Relaxed structures from a DFT study of gaseous IrO2Br; name: bromodioxoiridium

They can include metastable forms and fragments. An ion may have rearranged or come apart. Learned potentials proposed many of the starting structures.

The neutral form of IrO2Br (1 Br, 1 Ir and 2 O atoms, singlet), relaxed in ωB97X-D3(BJ):
4
pbc="F F F"
Ir -0.204 -0.203 0.083
O 0.521 -1.682 0.327
O -1.712 0.499 0.16
Br 1.396 1.386 -0.571

The cation of IrO2Br (1 Br, 1 Ir and 2 O atoms, charge +1, doublet), relaxed in ωB97X-D3(BJ):
4
pbc="F F F"
Ir -0.157 -0.152 0.063
O 0.433 -1.672 0.321
O -1.686 0.464 0.178
Br 1.409 1.36 -0.562

The anion of IrO2Br (1 Br, 1 Ir and 2 O atoms, charge -1, doublet), relaxed in ωB97X-D3(BJ):
4
pbc="F F F"
Ir -0.145 -0.148 0.064
O 0.453 -1.744 0.33
O -1.768 0.401 0.256
Br 1.46 1.491 -0.651
